Relaxed crystal structures

Ba4Cu2Sc2O9 (Fmmm), relaxed in r2SCAN:
{"group": "Fmmm", "cell": {"a": 8.251, "b": 8.326, "c": 15.843}, "sites": [["Ba", "16n", 0.2462, 0, 0.1323], ["Cu", "8h", 0, 0.2281, 0], ["Sc", "8c", 0, 0.25, 0.25], ["O", "4a", 0, 0, 0], ["O", "8f", 0.25, 0.25, 0.25], ["O", "8i", 0, 0, 0.2439], ["O", "16m", 0, 0.2312, 0.3884]]}

BaCu4O3 (I-4), relaxed in r2SCAN:
{"group": "I-4", "cell": {"a": 4.121, "c": 15.28}, "sites": [["Ba", "2c", 0, 0.5, 0.25], ["Cu", "8g", 0.2867, 0.2537, 0.0648], ["O", "2a", 0, 0, 0], ["O", "4e", 0, 0, 0.3526]]}

BaCu2O2 (Cmcm), relaxed in r2SCAN:
{"group": "Cmcm", "cell": {"a": 5.661, "b": 11.632, "c": 10.117}, "sites": [["Ba", "8f", 0, 0.6578, 0.0597], ["Cu", "4a", 0, 0, 0], ["Cu", "4c", 0, 0.1346, 0.25], ["Cu", "8g", 0.2595, 0.4075, 0.25], ["O", "8f", 0, 0.1446, 0.0695], ["O", "4c", 0, 0.5002, 0.25], ["O", "4c", 0, 0.8026, 0.25]]}

BaCu2O2 (I-42d), relaxed in r2SCAN:
{"group": "I-42d", "cell": {"a": 5.184, "c": 14.665}, "sites": [["Ba", "4a", 0, 0, 0], ["Cu", "8c", 0, 0, 0.3897], ["O", "8d", 0.2583, 0.25, 0.125]]}

BaCu2O2 (C222), relaxed in r2SCAN:
{"group": "C222", "cell": {"a": 4.959, "b": 7.253, "c": 5.449}, "sites": [["Ba", "2a", 0, 0, 0], ["Cu", "4h", 0, 0.2746, 0.5], ["O", "4k", 0.25, 0.25, 0.2572]]}

BaCu2O2 (P-3m1), relaxed in r2SCAN:
{"group": "P-3m1", "cell": {"a": 4.726, "c": 11.954}, "sites": [["Ba", "2d", "1/3", "2/3", 0.1862], ["Cu", "1a", 0, 0, 0], ["Cu", "3f", 0.5, 0, 0.5], ["O", "2c", 0, 0, 0.1491], ["O", "2d", "1/3", "2/3", 0.3969]]}

BaCu2O2 (I41/amd), relaxed in PBEsol:
{"group": "I4_1/amd", "origin": 1, "cell": {"a": 5.674, "c": 9.952}, "sites": [["Ba", "4a", 0, 0, 0], ["Cu", "8d", 0, 0.25, 0.625], ["O", "8e", 0, 0, 0.2606]]}

BaCu2O2 (C222), relaxed in PBEsol:
{"group": "C222", "cell": {"a": 4.943, "b": 7.134, "c": 5.403}, "sites": [["Ba", "2a", 0, 0, 0], ["Cu", "4h", 0, 0.2782, 0.5], ["O", "4k", 0.25, 0.25, 0.2559]]}
